Relaxed structures: Pnma GeS(100) on F-43m ZnTe(110)

5 cells of GeS(100) on 3 of ZnTe(110), with [001] along [1-10]; the film is strained by +1.4% and −2.4% in the plane and +0.3% along its normal. The learned potential PET-MAD placed the film on the substrate, for up to three pairs of terminations. DFT then relaxed up to 6 Å on each side of the interface, with the rest of the substrate held and the rest of the film rigid, and the same atoms of each slab alone.

The interface (50 Ge, 50 S, 27 Te and 27 Zn atoms), relaxed in r2SCAN+rVV10:
154
Lattice="4.303 0 0 0 18.256 0 0 0 60.48" pbc="T T F"
Te 2.148 4.4 7.903
Te 2.148 10.485 7.903
Te 2.148 16.57 7.903
Zn 4.298 5.62 8.631
Zn 4.298 11.705 8.631
Zn 4.298 17.79 8.631
Zn 2.15 3.059 10.164
Zn 2.15 9.144 10.164
Zn 2.15 15.23 10.164
Te 4.3 1.528 10.268
Te 4.3 7.614 10.268
Te 4.3 13.699 10.268
Te 2.152 4.547 12.372
Zn 0.001 6.075 12.415
Te 2.152 10.633 12.372
Zn 0.001 12.16 12.415
Te 2.152 16.718 12.372
Zn 0.001 18.245 12.415
Te 0 1.521 14.538
Zn 2.151 3.043 14.538
Te 0 7.607 14.538
Zn 2.151 9.128 14.538
Te 0 13.692 14.538
Zn 2.151 15.213 14.538
Zn 0 0 16.69
Te 2.151 4.564 16.69
Zn 0 6.085 16.69
Te 2.151 10.649 16.69
Zn 0 12.171 16.69
Te 2.151 16.735 16.69
Te 0 1.521 18.841
Zn 2.151 3.043 18.841
Te 0 7.607 18.841
Zn 2.151 9.128 18.841
Te 0 13.692 18.841
Zn 2.151 15.213 18.841
Zn 0.008 0.006 20.985
Te 2.159 4.548 21.01
Zn 0.007 6.077 20.981
Te 2.16 10.627 21.008
Zn 0.008 12.151 20.965
Te 2.159 16.738 20.99
Te 0.012 1.53 23.143
Te 0.022 7.614 23.137
Te 0.014 13.72 23.085
Zn 2.163 3.07 23.22
Zn 2.173 9.149 23.221
Zn 2.164 15.249 23.177
Zn 0.052 5.677 24.846
Zn 0.046 11.772 24.763
Zn 0.02 17.817 24.821
Te 2.198 10.54 25.447
Te 2.172 16.552 25.442
Te 2.203 4.41 25.473
Ge 0.806 3.451 28.624
Ge 0.841 7.087 28.609
Ge 0.797 10.737 28.643
Ge 0.828 14.41 28.609
Ge 0.82 18.041 28.631
S 2.403 1.618 28.871
S 2.404 8.916 28.919
S 2.403 12.567 28.886
S 2.408 5.267 28.952
S 2.41 16.227 28.971
S 0.255 7.094 30.94
S 0.257 14.395 30.949
S 0.257 3.439 30.98
S 0.257 10.746 30.995
S 0.255 18.056 30.966
Ge 2.962 1.622 31.238
Ge 2.967 12.571 31.246
Ge 2.98 5.267 31.293
Ge 2.97 8.917 31.269
Ge 2.981 16.221 31.306
Ge 1.957 3.442 33.933
Ge 1.957 7.094 33.933
Ge 1.957 10.745 33.933
Ge 1.957 14.396 33.933
Ge 1.957 18.047 33.933
S 0.366 1.621 34.219
S 0.366 5.272 34.219
S 0.366 8.923 34.219
S 0.366 12.574 34.219
S 0.366 16.226 34.219
S 2.517 3.445 36.303
S 2.517 7.096 36.303
S 2.517 10.748 36.303
S 2.517 14.399 36.303
S 2.517 18.05 36.303
Ge 4.105 1.615 36.589
Ge 4.105 5.266 36.589
Ge 4.105 8.917 36.589
Ge 4.105 12.569 36.589
Ge 4.105 16.22 36.589
Ge 0.853 3.489 39.207
Ge 0.853 7.14 39.207
Ge 0.853 10.791 39.207
Ge 0.853 14.443 39.207
Ge 0.853 18.094 39.207
S 2.442 1.66 39.493
S 2.442 5.311 39.493
S 2.442 8.962 39.493
S 2.442 12.613 39.493
S 2.442 16.265 39.493
S 0.292 3.483 41.574
S 0.292 7.134 41.574
S 0.292 10.786 41.574
S 0.292 14.437 41.574
S 0.292 18.088 41.574
Ge 3.006 1.661 41.862
Ge 3.006 5.312 41.862
Ge 3.006 8.963 41.862
Ge 3.006 12.614 41.862
Ge 3.006 16.266 41.862
Ge 1.957 3.442 44.486
Ge 1.957 7.094 44.486
Ge 1.957 10.745 44.486
Ge 1.957 14.396 44.486
Ge 1.957 18.047 44.486
S 0.366 1.621 44.772
S 0.366 5.272 44.772
S 0.366 8.923 44.772
S 0.366 12.574 44.772
S 0.366 16.226 44.772
S 2.517 3.445 46.856
S 2.517 7.096 46.856
S 2.517 10.748 46.856
S 2.517 14.399 46.856
S 2.517 18.05 46.856
Ge 4.105 1.615 47.142
Ge 4.105 5.266 47.142
Ge 4.105 8.917 47.142
Ge 4.105 12.569 47.142
Ge 4.105 16.22 47.142
Ge 0.768 3.457 49.882
Ge 0.768 7.108 49.882
Ge 0.768 10.759 49.882
Ge 0.768 14.41 49.882
Ge 0.768 18.062 49.882
S 2.364 1.628 50.168
S 2.364 5.279 50.168
S 2.364 8.931 50.168
S 2.364 12.582 50.168
S 2.364 16.233 50.168
S 0.194 3.453 52.218
S 0.194 7.104 52.218
S 0.194 10.756 52.218
S 0.194 14.407 52.218
S 0.194 18.058 52.218
Ge 2.902 1.626 52.512
Ge 2.902 5.277 52.512
Ge 2.902 8.928 52.512
Ge 2.902 12.579 52.512
Ge 2.902 16.231 52.512

The strained slab of Pnma GeS(100) alone (50 Ge and 50 S atoms), relaxed in r2SCAN+rVV10:
100
Lattice="4.303 0 0 0 18.256 0 0 0 38.4" pbc="T T F"
Ge 0.834 3.45 7.267
Ge 0.834 7.101 7.267
Ge 0.835 10.752 7.267
Ge 0.835 14.404 7.267
Ge 0.835 18.054 7.268
S 2.424 1.624 7.546
S 2.423 5.275 7.545
S 2.424 8.927 7.545
S 2.425 12.578 7.546
S 2.426 16.229 7.547
S 0.284 3.451 9.606
S 0.284 7.101 9.606
S 0.284 10.753 9.607
S 0.285 14.404 9.607
S 0.284 18.055 9.607
Ge 2.997 1.625 9.893
Ge 2.997 5.275 9.893
Ge 2.997 8.926 9.893
Ge 2.997 12.578 9.893
Ge 2.998 16.228 9.894
Ge 2.019 3.44 12.596
Ge 2.019 7.091 12.596
Ge 2.019 10.742 12.596
Ge 2.019 14.394 12.596
Ge 2.019 18.045 12.596
S 0.428 1.618 12.882
S 0.428 5.269 12.882
S 0.428 8.921 12.882
S 0.428 12.572 12.882
S 0.428 16.223 12.882
S 2.579 3.443 14.966
S 2.579 7.094 14.966
S 2.579 10.745 14.966
S 2.579 14.396 14.966
S 2.579 18.047 14.966
Ge 4.168 1.613 15.252
Ge 4.168 5.264 15.252
Ge 4.168 8.915 15.252
Ge 4.168 12.566 15.252
Ge 4.168 16.217 15.252
Ge 0.915 3.487 17.87
Ge 0.915 7.138 17.87
Ge 0.915 10.789 17.87
Ge 0.915 14.44 17.87
Ge 0.915 18.091 17.87
S 2.504 1.657 18.156
S 2.504 5.309 18.156
S 2.504 8.96 18.156
S 2.504 12.611 18.156
S 2.504 16.262 18.156
S 0.354 3.481 20.237
S 0.354 7.132 20.237
S 0.354 10.783 20.237
S 0.354 14.434 20.237
S 0.354 18.086 20.237
Ge 3.068 1.658 20.525
Ge 3.068 5.31 20.525
Ge 3.068 8.961 20.525
Ge 3.068 12.612 20.525
Ge 3.068 16.263 20.525
Ge 2.019 3.44 23.149
Ge 2.019 7.091 23.149
Ge 2.019 10.742 23.149
Ge 2.019 14.394 23.149
Ge 2.019 18.045 23.149
S 0.428 1.618 23.435
S 0.428 5.269 23.435
S 0.428 8.921 23.435
S 0.428 12.572 23.435
S 0.428 16.223 23.435
S 2.579 3.443 25.519
S 2.579 7.094 25.519
S 2.579 10.745 25.519
S 2.579 14.396 25.519
S 2.579 18.047 25.519
Ge 4.168 1.613 25.805
Ge 4.168 5.264 25.805
Ge 4.168 8.915 25.805
Ge 4.168 12.566 25.805
Ge 4.168 16.217 25.805
Ge 0.831 3.454 28.545
Ge 0.831 7.106 28.545
Ge 0.831 10.757 28.545
Ge 0.831 14.408 28.545
Ge 0.831 18.059 28.545
S 2.426 1.626 28.831
S 2.426 5.277 28.831
S 2.426 8.928 28.831
S 2.426 12.579 28.831
S 2.426 16.231 28.831
S 0.256 3.451 30.882
S 0.256 7.102 30.882
S 0.256 10.753 30.882
S 0.256 14.404 30.882
S 0.256 18.056 30.882
Ge 2.965 1.623 31.175
Ge 2.965 5.275 31.175
Ge 2.965 8.926 31.175
Ge 2.965 12.577 31.175
Ge 2.965 16.228 31.175
